Relaxed structures from a DFT study of interstitial H in amorphous In-Ga-Zn oxide (In:Ga:Zn = 2:2:1)

They can include metastable forms and reference structures, such as a clean host or a free molecule. Learned potentials proposed many of the starting structures, and made any amorphous part.

A periodic cell (Ga28HIn28O98Zn14, charge +1), relaxed in r2SCAN:
169
Lattice="12.8194 0 0 0 12.8194 0 0 0 12.8194" pbc="T T T"
Zn 3.612 11.844 0.181
O 5.26 2.565 0.431
O 10.863 2.273 0.464
Ga 12.035 5.24 0.549
O 0.451 6.633 0.66
O 3.504 9.941 0.748
O 10.598 6.429 0.796
O 5.355 12.686 0.796
In 0.301 0.161 0.93
O 7.847 7.632 0.901
O 12.21 9.389 0.945
In 1.398 9.866 0.932
O 8.066 4.101 0.995
Zn 9.007 9.325 1.091
Ga 6.555 11.303 1.132
O 2.581 4.119 1.26
O 11.19 11.94 1.386
In 2.497 6.267 1.468
Ga 11.695 7.733 1.616
O 2.043 11.922 1.615
In 9.222 0.259 1.714
In 8.788 5.941 1.784
O 3.237 1.622 1.912
O 8.28 11.206 1.863
Ga 5.244 1.325 2.096
O 11.986 4.332 2.118
O 5.807 10.106 2.217
O 7.127 1.359 2.31
Ga 11.464 2.554 2.31
O 4.875 7.591 2.32
O 2.143 8.331 2.303
Zn 6.662 8.324 2.352
O 10.261 8.751 2.435
Ga 4.082 9.254 2.392
O 0.128 1.455 2.499
Zn 11.337 10.513 2.828
O 9.897 1.698 2.93
Ga 3.204 3.455 2.883
Ga 2.814 0.087 2.954
In 7.255 3.281 3.014
O 5.067 2.97 3.318
O 7.061 5.478 3.262
O 12.423 7.234 3.32
O 3.358 5.44 3.362
O 4.584 0.077 3.514
O 9.753 6.01 3.62
Zn 5.248 6.173 3.577
Ga 0.959 8.421 3.761
O 0.29 10.134 3.776
Zn 8.17 10.69 3.846
O 7.763 8.771 3.898
In 11.901 5.204 4.072
O 3.809 10.025 4.126
O 11.694 2.963 4.305
O 2.549 2.604 4.447
In 9.801 8.053 4.357
O 10.066 10.697 4.353
O 1.811 12.69 4.438
In 0.47 1.529 4.609
O 8.567 3.649 4.579
O 6.801 11.687 4.708
Ga 8.219 5.482 4.908
Ga 2.506 6.011 4.94
Ga 4.992 11.33 4.95
In 9.916 2.141 5.011
O 0.99 5.018 5.049
O 2.165 7.823 5.033
In 4.652 1.761 5.097
O 5.178 7.254 5.243
Ga 0.784 11.32 5.158
O 12.175 12.548 5.285
Ga 3.925 8.672 5.487
O 6.714 1.79 5.564
O 9.255 0.283 5.705
O 8.56 7.039 5.827
Ga 10.574 11.79 5.765
Ga 7.394 0.121 5.879
O 11.016 5.263 5.937
In 6.972 8.449 5.908
O 11.103 8.387 5.959
O 6.849 4.886 6.148
O 4.447 12.709 6.09
In 2.074 3.612 6.35
O 3.479 5.228 6.295
O 5.298 9.821 6.254
O 1.363 10.199 6.534
O 0.27 2.512 6.556
Zn 7.598 3.212 6.6
O 8.348 9.838 6.739
O 3.752 2.328 6.998
O 9.785 2.91 7.02
Zn 11.613 3.755 6.951
In 5.301 5.866 7.055
O 3.391 8.222 7.246
Ga 10.026 9.292 7.186
O 1.55 12.817 7.186
In 11.349 6.747 7.268
O 10.973 10.866 7.339
Ga 3.346 0.434 7.461
Ga 1.593 8.516 7.467
O 0.612 6.996 7.646
O 7.09 12.497 7.626
Zn 0.145 1.111 7.9
O 6.39 7.515 7.853
Ga 1.752 11.203 8.161
Zn 7.843 10.826 8.325
O 11.199 0.644 8.389
O 1.899 4.058 8.436
In 4.869 9.052 8.436
O 7.36 2.64 8.496
O 9.938 7.899 8.457
O 3.594 11.54 8.531
O 11.914 5.017 8.613
In 9.679 1.948 8.829
Ga 0.931 5.576 8.878
Zn 7.997 7.079 8.89
Ga 6.957 0.873 8.962
O 5.333 4.668 8.993
O 1.543 9.527 9.027
In 3.743 3.161 9.061
O 3.152 1.154 9.243
O 6.334 10.171 9.326
H 0.91 2.913 9.406
In 11.247 11.656 9.354
O 8.538 5.235 9.457
O 9.303 10.632 9.633
O 0.384 2.128 9.696
Ga 7.061 4.128 9.681
O 0.781 11.897 9.702
O 8.511 0.601 9.892
O 4.279 7.778 10.024
O 5.68 0.552 10.22
Ga 4.031 12.466 10.15
In 10.59 5.257 10.278
O 1.73 6.154 10.371
Zn 1.532 0.671 10.633
O 10.175 3.074 10.556
In 10.071 8.708 10.562
O 11.813 9.959 10.592
Ga 0.819 10.193 10.645
O 8.193 7.783 10.728
In 3.921 5.827 10.825
O 11.416 7.09 10.82
O 3.614 3.728 11.066
Ga 6.046 10.266 11.087
O 4.262 10.873 11.17
O 7.179 3.09 11.262
In 8.942 11.933 11.328
O 10.976 12.458 11.396
In 12.04 2.455 11.506
Zn 0.509 7.162 11.485
O 3.245 0.473 11.742
O 12.071 4.523 11.721
O 6.088 5.773 11.708
In 3.699 8.701 11.81
O 1.55 8.909 11.767
Ga 6.953 7.376 12.009
In 6.324 1.125 12.11
O 7.06 11.388 12.107
O 5.85 8.828 12.192
O 9.755 10.046 12.329
O 0.938 1.627 12.354
In 9.028 2.815 12.373
O 0.522 11.337 12.369
Ga 11.466 10.874 12.499
O 3.472 6.787 12.611
O 8.378 0.828 12.671
In 3.027 2.516 12.716
Zn 6.226 4.175 12.707

A periodic cell (Ga28HIn28O98Zn14, charge +1), relaxed in HSE06:
169
Lattice="12.8194 0 0 0 12.8194 0 0 0 12.8194" pbc="T T T"
Zn 3.616 11.859 0.177
O 10.87 2.277 0.448
O 5.252 2.582 0.408
Ga 12.017 5.255 0.563
O 0.444 6.63 0.672
O 10.598 6.447 0.826
O 3.495 9.949 0.755
O 5.367 12.697 0.785
In 0.312 0.166 0.92
O 7.844 7.628 0.899
In 1.4 9.868 0.929
O 8.09 4.109 0.966
O 12.22 9.391 0.975
Zn 9.027 9.309 1.097
Ga 6.572 11.326 1.132
O 2.582 4.127 1.253
O 11.204 11.939 1.385
In 2.467 6.27 1.482
Ga 11.701 7.74 1.645
O 2.042 11.936 1.609
In 9.28 0.239 1.677
In 8.784 5.938 1.77
O 3.232 1.632 1.893
O 8.289 11.227 1.864
Ga 5.228 1.337 2.091
O 11.973 4.329 2.121
O 5.816 10.113 2.186
O 7.102 1.393 2.274
Ga 11.461 2.548 2.302
O 4.881 7.611 2.343
O 2.135 8.344 2.305
Zn 6.664 8.337 2.346
Ga 4.093 9.27 2.393
O 0.116 1.445 2.492
O 10.268 8.755 2.464
O 9.906 1.671 2.912
Ga 3.196 3.455 2.876
Zn 11.346 10.514 2.856
Ga 2.807 0.104 2.951
In 7.237 3.286 2.989
O 7.05 5.458 3.239
O 5.05 2.978 3.322
O 12.443 7.224 3.329
O 3.338 5.447 3.352
O 4.573 0.109 3.504
O 9.736 5.997 3.604
Zn 5.236 6.171 3.568
Ga 0.969 8.426 3.768
O 0.291 10.131 3.814
Zn 8.169 10.696 3.847
O 7.764 8.776 3.903
In 11.916 5.197 4.067
O 3.84 10.015 4.14
O 11.682 2.953 4.298
O 2.524 2.606 4.425
In 9.773 8.019 4.355
O 10.06 10.746 4.351
O 1.791 12.695 4.424
O 8.556 3.624 4.545
In 0.461 1.53 4.6
O 6.793 11.681 4.727
Ga 8.205 5.454 4.878
Ga 2.509 6.01 4.942
In 9.905 2.134 4.987
O 2.183 7.82 5.024
Ga 5.001 11.3 5.005
In 4.648 1.743 5.084
O 0.995 5.022 5.054
Ga 0.786 11.331 5.179
O 5.181 7.232 5.253
O 12.18 12.557 5.314
Ga 3.934 8.652 5.494
O 6.696 1.769 5.578
O 9.25 0.298 5.718
O 8.53 7.009 5.798
Ga 10.571 11.807 5.772
Ga 7.391 0.113 5.894
O 11.043 5.29 5.923
In 6.967 8.42 5.901
O 11.063 8.384 5.943
O 6.86 4.848 6.124
O 4.43 12.701 6.085
In 2.077 3.606 6.332
O 3.488 5.218 6.283
O 5.311 9.784 6.267
O 0.274 2.52 6.54
Zn 7.602 3.179 6.592
O 1.353 10.223 6.567
O 8.322 9.792 6.758
Zn 11.609 3.766 6.93
O 3.746 2.332 6.969
O 9.807 2.889 7.006
In 5.322 5.807 7.029
O 1.561 0.019 7.202
Ga 10.01 9.287 7.183
In 11.37 6.765 7.252
O 3.386 8.236 7.253
O 10.932 10.87 7.342
Ga 3.353 0.46 7.47
Ga 1.601 8.551 7.501
O 7.092 12.483 7.64
O 0.611 7.037 7.667
O 6.391 7.45 7.849
Zn 0.141 1.124 7.89
Ga 1.769 11.236 8.186
Zn 7.809 10.791 8.331
O 11.215 0.635 8.423
O 1.903 4.083 8.411
O 9.953 7.889 8.447
O 7.411 2.603 8.494
In 4.902 8.934 8.457
O 11.917 5.042 8.602
O 3.591 11.611 8.551
In 9.701 1.94 8.822
O 5.377 4.605 8.944
Ga 0.933 5.592 8.868
Zn 8.017 7.054 8.894
Ga 6.987 0.851 8.982
In 3.74 3.202 9.043
O 1.577 9.56 9.051
O 3.195 1.21 9.247
O 6.302 10.123 9.333
H 0.916 2.936 9.394
In 11.227 11.643 9.36
O 8.551 5.213 9.462
O 9.288 10.611 9.638
O 0.392 2.162 9.695
Ga 7.086 4.09 9.653
O 0.783 11.914 9.716
O 8.55 0.584 9.885
O 4.236 7.745 10.051
Ga 4.045 12.503 10.162
O 5.719 0.539 10.252
In 10.596 5.26 10.26
O 1.699 6.144 10.384
O 10.195 3.069 10.547
Zn 1.538 0.702 10.615
In 10.068 8.703 10.56
O 11.814 9.952 10.567
O 8.197 7.764 10.729
Ga 0.813 10.212 10.652
O 11.389 7.086 10.833
In 3.871 5.834 10.891
O 3.59 3.756 11.053
Ga 6.025 10.279 11.091
O 4.258 10.898 11.182
O 7.202 3.088 11.255
In 8.934 11.912 11.32
O 10.951 12.413 11.403
In 12.062 2.499 11.508
Zn 0.492 7.173 11.492
O 3.239 0.499 11.736
O 12.038 4.544 11.737
O 6.049 5.794 11.732
In 3.688 8.714 11.821
O 1.545 8.925 11.77
Ga 6.944 7.38 12.003
In 6.338 1.148 12.133
O 7.078 11.359 12.111
O 5.831 8.821 12.163
O 0.929 1.636 12.348
O 9.771 10.018 12.332
In 9.044 2.804 12.357
O 0.508 11.33 12.38
Ga 11.462 10.868 12.507
O 3.436 6.819 12.644
O 8.385 0.825 12.669
In 3.037 2.535 12.707
Zn 6.254 4.184 12.692

A periodic cell (Ga28In28O98Zn14), relaxed in r2SCAN:
168
Lattice="12.8194 0 0 0 12.8194 0 0 0 12.8194" pbc="T T T"
Zn 3.615 11.846 0.114
O 5.173 2.608 0.386
O 10.89 2.204 0.467
Ga 11.994 5.228 0.566
O 0.415 6.623 0.653
O 3.495 9.933 0.723
O 10.579 6.441 0.796
O 5.341 12.67 0.757
O 7.832 7.655 0.89
O 12.228 9.4 0.915
In 1.403 9.881 0.884
In 0.282 0.147 1.034
O 8.085 4.109 0.954
Zn 8.978 9.375 1.057
O 2.521 4.122 1.211
Ga 6.583 11.338 1.197
In 2.456 6.265 1.417
O 11.212 11.913 1.376
In 9.348 0.237 1.624
Ga 11.674 7.755 1.592
O 2.065 11.921 1.608
In 8.763 5.958 1.768
O 3.206 1.62 1.871
O 8.314 11.256 1.931
Ga 5.173 1.353 2.053
O 11.945 4.316 2.133
O 7.049 1.428 2.153
Ga 11.439 2.538 2.344
O 4.89 7.62 2.297
O 2.129 8.325 2.267
O 5.796 10.142 2.256
Zn 6.671 8.363 2.357
O 10.249 8.783 2.412
Ga 4.077 9.268 2.364
O 0.065 1.409 2.613
Ga 3.147 3.463 2.83
Zn 11.321 10.502 2.827
O 9.853 1.677 2.926
Ga 2.794 0.107 2.96
In 7.233 3.288 2.975
O 7.041 5.487 3.228
O 5.021 3.002 3.285
O 3.327 5.469 3.284
O 12.391 7.25 3.303
O 4.576 0.099 3.473
Zn 5.226 6.182 3.536
O 9.741 6.033 3.601
Ga 0.951 8.413 3.718
O 0.289 10.13 3.745
O 7.784 8.816 3.891
Zn 8.218 10.736 3.885
In 11.856 5.208 4.075
O 3.79 10.044 4.099
O 11.639 2.964 4.345
In 9.803 8.063 4.345
O 2.482 2.62 4.379
O 10.104 10.719 4.381
O 8.573 3.675 4.494
O 1.82 12.691 4.467
In 0.442 1.528 4.699
O 6.82 11.729 4.692
Ga 8.203 5.482 4.887
Ga 2.499 6.044 4.872
Ga 5.017 11.335 4.883
In 9.842 2.136 5.012
O 0.968 5.074 5.007
O 2.151 7.857 5.016
In 4.64 1.805 5.054
Ga 0.781 11.3 5.113
O 5.203 7.283 5.195
O 12.2 12.533 5.325
O 6.722 1.82 5.529
Ga 3.95 8.692 5.452
O 9.229 0.279 5.76
O 8.539 7.047 5.797
Ga 10.582 11.816 5.805
Ga 7.343 0.137 5.931
O 10.991 5.286 5.947
In 6.978 8.477 5.891
O 11.083 8.4 5.962
O 4.516 12.725 6.018
O 6.852 4.876 6.127
O 3.546 5.219 6.125
O 5.306 9.845 6.216
In 2.052 3.658 6.287
O 0.254 2.556 6.6
O 1.387 10.286 6.55
Zn 7.558 3.208 6.66
O 8.33 9.868 6.752
O 3.674 2.374 6.893
Zn 11.551 3.747 6.946
O 9.696 2.928 7.016
In 5.297 5.878 7.008
O 3.423 8.214 7.198
Ga 10 9.303 7.198
In 11.373 6.766 7.274
O 10.977 10.858 7.348
O 1.74 0.217 7.418
Ga 1.63 8.539 7.434
Ga 3.595 0.462 7.481
O 0.621 7.038 7.675
O 6.987 12.522 7.663
O 6.398 7.511 7.823
Zn 0.272 1.331 8.145
Ga 1.803 11.296 8.158
O 11.248 0.694 8.342
O 2.067 4.218 8.31
Zn 7.791 10.874 8.339
O 9.925 7.892 8.445
O 7.271 2.63 8.538
In 4.886 8.995 8.452
O 11.926 5.011 8.595
O 3.627 11.617 8.585
In 9.627 1.884 8.798
Ga 0.943 5.542 8.873
Zn 7.995 7.067 8.878
Ga 6.711 0.883 9.04
O 4.567 1.218 8.983
In 3.798 3.195 8.961
O 5.342 4.734 8.965
O 1.705 9.533 8.987
In 11.254 11.694 9.323
O 8.532 5.223 9.441
O 6.335 10.105 9.365
O 9.297 10.62 9.597
Ga 7.042 4.14 9.685
O 0.712 11.783 9.658
O 8.442 0.577 9.81
O 0.573 1.92 9.941
O 4.206 7.72 9.975
Ga 4.213 12.445 10.171
In 10.582 5.218 10.255
O 1.68 6.106 10.404
O 10.181 3.044 10.52
Ga 0.814 10.073 10.531
O 6.027 -0.001 10.572
In 10.054 8.7 10.553
O 11.812 9.922 10.555
O 8.189 7.756 10.719
In 3.886 5.79 10.785
O 11.387 7.063 10.8
Zn 1.305 0.392 10.908
O 3.606 3.691 10.985
Ga 6.06 10.281 11.139
O 4.248 10.814 11.191
O 7.183 3.08 11.273
In 8.879 11.926 11.258
O 10.933 12.423 11.365
O 3.195 0.466 11.538
In 12.119 2.435 11.465
Zn 0.454 7.122 11.479
O 6.096 5.75 11.669
O 1.524 8.881 11.744
O 12.005 4.498 11.752
In 3.682 8.673 11.77
Ga 6.941 7.363 11.994
O 5.787 8.758 12.139
In 6.372 1.199 12.205
In 9.082 2.808 12.344
O 9.807 10.014 12.309
O 7.233 11.075 12.28
O 0.537 11.408 12.333
Ga 11.486 10.87 12.428
O 8.419 0.801 12.636
O 0.954 1.638 12.569
In 2.952 2.535 12.642
O 3.472 6.757 12.582
Zn 6.229 4.183 12.703

A periodic cell (Ga28In28O98Zn14), relaxed in HSE06:
168
Lattice="12.8194 0 0 0 12.8194 0 0 0 12.8194" pbc="T T T"
Zn 3.618 11.858 0.116
O 5.161 2.615 0.358
O 10.89 2.21 0.452
Ga 11.984 5.235 0.576
O 0.413 6.613 0.66
O 3.488 9.936 0.732
O 10.585 6.451 0.824
O 5.348 12.675 0.759
O 8.103 4.121 0.93
O 7.834 7.647 0.889
In 1.405 9.871 0.885
In 0.3 0.147 1.018
O 12.238 9.394 0.952
Zn 9.006 9.352 1.066
O 2.525 4.127 1.207
Ga 6.599 11.353 1.185
In 2.435 6.266 1.429
O 11.239 11.906 1.371
In 9.404 0.219 1.589
Ga 11.686 7.752 1.621
O 2.066 11.928 1.604
In 8.766 5.952 1.756
O 3.196 1.628 1.856
O 8.324 11.277 1.919
Ga 5.152 1.366 2.048
O 7.018 1.471 2.115
O 11.939 4.311 2.135
O 5.812 10.142 2.22
Ga 11.438 2.531 2.335
O 4.897 7.633 2.318
O 2.125 8.33 2.268
Zn 6.676 8.367 2.353
O 10.259 8.775 2.442
Ga 4.094 9.28 2.365
O 0.056 1.397 2.6
Ga 3.139 3.461 2.828
O 9.864 1.649 2.905
Zn 11.337 10.494 2.852
Ga 2.789 0.118 2.959
In 7.209 3.3 2.953
O 7.031 5.472 3.209
O 5.002 3.006 3.292
O 3.311 5.471 3.278
O 12.418 7.233 3.311
O 4.565 0.135 3.473
Zn 5.213 6.181 3.533
O 9.728 6.017 3.589
Ga 0.967 8.411 3.726
O 0.295 10.119 3.787
O 7.785 8.819 3.896
Zn 8.218 10.742 3.874
In 11.878 5.198 4.071
O 3.824 10.033 4.109
O 11.631 2.952 4.337
In 9.778 8.031 4.345
O 2.46 2.619 4.366
O 10.101 10.757 4.376
O 8.558 3.649 4.463
O 1.802 12.692 4.454
In 0.435 1.527 4.687
O 6.813 11.72 4.706
Ga 8.192 5.458 4.857
Ga 2.507 6.035 4.879
Ga 5.026 11.305 4.939
In 4.639 1.782 5.045
In 9.835 2.128 4.983
O 0.978 5.07 5.017
O 2.18 7.847 5.004
Ga 0.783 11.307 5.136
O 5.204 7.265 5.209
O 12.204 12.539 5.343
O 6.705 1.799 5.537
Ga 3.954 8.674 5.461
O 9.227 0.289 5.753
O 8.512 7.02 5.77
Ga 10.581 11.828 5.806
Ga 7.348 0.13 5.935
O 11.024 5.309 5.934
O 11.049 8.392 5.949
In 6.975 8.454 5.885
O 4.492 12.712 6.02
O 6.865 4.844 6.105
O 3.557 5.21 6.123
O 5.319 9.813 6.223
In 2.06 3.646 6.28
O 0.258 2.562 6.583
Zn 7.569 3.181 6.643
O 1.374 10.307 6.586
O 8.309 9.826 6.771
O 3.68 2.373 6.873
Zn 11.549 3.754 6.923
O 9.717 2.904 6.999
In 5.323 5.828 6.986
O 3.414 8.244 7.213
Ga 9.99 9.296 7.194
In 11.398 6.781 7.262
O 10.942 10.86 7.349
O 1.738 0.237 7.431
Ga 3.594 0.483 7.489
Ga 1.634 8.577 7.484
O 0.625 7.072 7.696
O 6.998 12.519 7.668
O 6.401 7.462 7.821
Zn 0.251 1.334 8.134
Ga 1.802 11.329 8.185
O 2.085 4.231 8.293
Zn 7.767 10.849 8.342
O 11.239 0.675 8.363
O 9.946 7.884 8.438
O 7.323 2.608 8.529
In 4.912 8.902 8.473
O 11.934 5.032 8.584
O 3.609 11.682 8.614
In 9.637 1.878 8.795
O 5.387 4.692 8.928
Ga 0.953 5.546 8.861
Zn 8.018 7.05 8.881
Ga 6.727 0.88 9.042
O 4.584 1.256 8.977
In 3.815 3.218 8.951
O 1.713 9.575 9.023
In 11.239 11.679 9.329
O 6.298 10.091 9.363
O 8.549 5.212 9.45
O 9.285 10.608 9.606
Ga 7.071 4.111 9.66
O 0.696 11.807 9.672
O 8.456 0.571 9.807
O 0.538 1.955 9.932
O 4.177 7.697 10.002
In 10.596 5.217 10.239
Ga 4.219 12.482 10.183
O 1.658 6.096 10.408
O 10.185 3.045 10.513
O 11.81 9.918 10.543
O 6.027 0.039 10.583
In 10.053 8.695 10.554
Ga 0.807 10.108 10.561
O 8.19 7.751 10.718
In 3.841 5.796 10.841
O 11.365 7.057 10.811
Zn 1.311 0.443 10.873
O 3.582 3.713 10.97
Ga 6.045 10.296 11.137
O 4.248 10.843 11.206
In 8.874 11.924 11.247
O 7.198 3.081 11.265
O 10.914 12.39 11.372
O 3.187 0.493 11.533
In 12.121 2.464 11.47
Zn 0.444 7.131 11.481
O 6.058 5.775 11.697
O 1.525 8.892 11.749
O 11.971 4.506 11.766
In 3.679 8.686 11.783
Ga 6.934 7.369 11.989
O 5.783 8.765 12.117
In 6.386 1.207 12.231
In 9.088 2.805 12.333
O 9.818 9.988 12.315
O 7.233 11.09 12.261
O 0.528 11.381 12.34
Ga 11.481 10.861 12.436
O 8.429 0.805 12.64
O 0.949 1.643 12.556
In 2.957 2.551 12.638
O 3.441 6.785 12.607
Zn 6.245 4.187 12.684

A periodic cell (Ga28In28O98Zn14), relaxed in r2SCAN:
168
Lattice="12.8194 0 0 0 12.8194 0 0 0 12.8194" pbc="T T T"
Zn 3.598 11.85 0.17
O 10.882 2.255 0.449
O 5.237 2.576 0.425
Ga 12.006 5.237 0.558
O 0.43 6.628 0.656
O 3.492 9.946 0.733
O 10.579 6.438 0.806
O 5.347 12.691 0.778
O 7.839 7.639 0.902
O 12.202 9.385 0.929
In 1.387 9.877 0.922
In 0.292 0.164 0.959
O 8.069 4.099 0.985
Zn 8.999 9.336 1.085
Ga 6.557 11.32 1.132
O 2.55 4.118 1.243
In 2.476 6.261 1.426
O 11.177 11.937 1.388
Ga 11.677 7.743 1.613
O 2.042 11.921 1.631
In 9.242 0.264 1.69
In 8.771 5.942 1.786
O 3.237 1.622 1.905
O 8.28 11.222 1.872
Ga 5.226 1.333 2.084
O 11.96 4.327 2.126
O 5.798 10.125 2.211
O 7.107 1.365 2.287
Ga 11.46 2.543 2.311
O 4.881 7.609 2.303
O 2.134 8.329 2.279
Zn 6.661 8.346 2.354
O 10.252 8.77 2.435
Ga 4.076 9.264 2.374
O 0.095 1.422 2.558
Zn 11.321 10.527 2.839
O 9.871 1.716 2.92
Ga 3.19 3.46 2.859
Ga 2.8 0.104 2.964
In 7.251 3.28 3.003
O 5.058 2.982 3.308
O 3.356 5.459 3.298
O 7.05 5.482 3.257
O 12.407 7.241 3.312
O 4.578 0.083 3.51
O 9.74 6.023 3.622
Zn 5.238 6.186 3.562
Ga 0.952 8.42 3.735
O 0.288 10.134 3.754
O 7.756 8.794 3.898
Zn 8.175 10.711 3.853
In 11.881 5.207 4.072
O 3.8 10.035 4.108
O 11.677 2.965 4.324
O 2.529 2.607 4.411
In 9.788 8.066 4.357
O 10.063 10.699 4.372
O 1.821 12.69 4.465
O 8.558 3.665 4.565
In 0.45 1.517 4.66
O 6.796 11.7 4.705
Ga 8.2 5.491 4.911
Ga 2.511 6.026 4.877
Ga 4.984 11.346 4.928
In 9.893 2.151 5.012
O 0.99 5.043 4.998
O 2.161 7.834 5.007
In 4.649 1.786 5.092
Ga 0.779 11.311 5.144
O 5.19 7.287 5.215
O 12.166 12.525 5.248
Ga 3.922 8.683 5.469
O 6.717 1.807 5.553
O 9.245 0.286 5.7
O 8.543 7.054 5.82
Ga 10.573 11.802 5.787
Ga 7.381 0.133 5.883
O 11.01 5.262 5.941
In 6.957 8.467 5.913
O 11.09 8.384 5.958
O 3.559 5.204 6.134
O 4.463 12.72 6.083
O 6.85 4.903 6.165
O 5.276 9.845 6.244
In 2.082 3.645 6.297
O 1.36 10.2 6.521
O 0.285 2.532 6.577
Zn 7.585 3.223 6.622
O 8.34 9.853 6.735
O 3.721 2.338 6.957
O 9.752 2.923 7.024
Zn 11.608 3.747 6.952
In 5.28 5.886 7.054
O 1.538 0.026 7.228
O 3.385 8.205 7.22
Ga 10.015 9.295 7.185
In 11.335 6.747 7.273
O 10.978 10.855 7.34
Ga 3.344 0.438 7.433
Ga 1.583 8.5 7.445
O 0.589 6.995 7.649
O 7.082 12.512 7.63
O 6.359 7.543 7.847
Zn 0.237 1.26 8.08
Ga 1.744 11.203 8.153
O 11.218 0.632 8.287
O 2.029 4.238 8.302
Zn 7.835 10.839 8.325
In 4.809 9.123 8.427
O 7.298 2.653 8.502
O 9.915 7.901 8.45
O 3.599 11.47 8.519
O 11.893 5.014 8.61
In 9.728 1.928 8.823
Ga 0.909 5.55 8.884
Zn 7.954 7.093 8.891
Ga 6.953 0.887 8.975
O 5.29 4.695 8.998
O 1.546 9.498 9.003
In 3.656 3.165 9.056
O 3.283 1.123 9.197
O 6.339 10.158 9.326
In 11.277 11.686 9.342
O 8.497 5.252 9.454
O 9.308 10.642 9.615
Ga 7.022 4.141 9.682
O 0.786 11.843 9.707
O 0.42 2.014 9.838
O 8.527 0.613 9.875
O 4.249 7.796 9.998
Ga 4.038 12.441 10.131
O 5.73 0.456 10.258
In 10.56 5.252 10.271
O 1.693 6.138 10.386
O 10.155 3.089 10.539
In 10.057 8.718 10.548
O 11.805 9.953 10.585
Ga 0.813 10.154 10.618
Zn 1.483 0.655 10.694
O 8.175 7.8 10.725
In 3.904 5.828 10.778
O 11.385 7.09 10.811
O 3.613 3.729 11.064
Ga 6.049 10.256 11.088
O 4.264 10.854 11.163
O 7.171 3.09 11.263
In 8.933 11.931 11.308
O 10.961 12.438 11.386
In 12.098 2.467 11.471
Zn 0.472 7.149 11.479
O 3.21 0.447 11.705
O 12.016 4.535 11.733
O 6.091 5.771 11.695
In 3.688 8.697 11.798
O 1.536 8.898 11.765
Ga 6.946 7.374 12.01
In 6.321 1.15 12.114
O 7.082 11.345 12.123
O 5.832 8.814 12.187
O 9.751 10.04 12.323
In 9.049 2.813 12.355
O 0.511 11.35 12.378
O 0.959 1.676 12.498
Ga 11.463 10.872 12.482
O 3.48 6.776 12.586
O 8.375 0.828 12.658
In 2.985 2.519 12.699
Zn 6.215 4.176 12.699
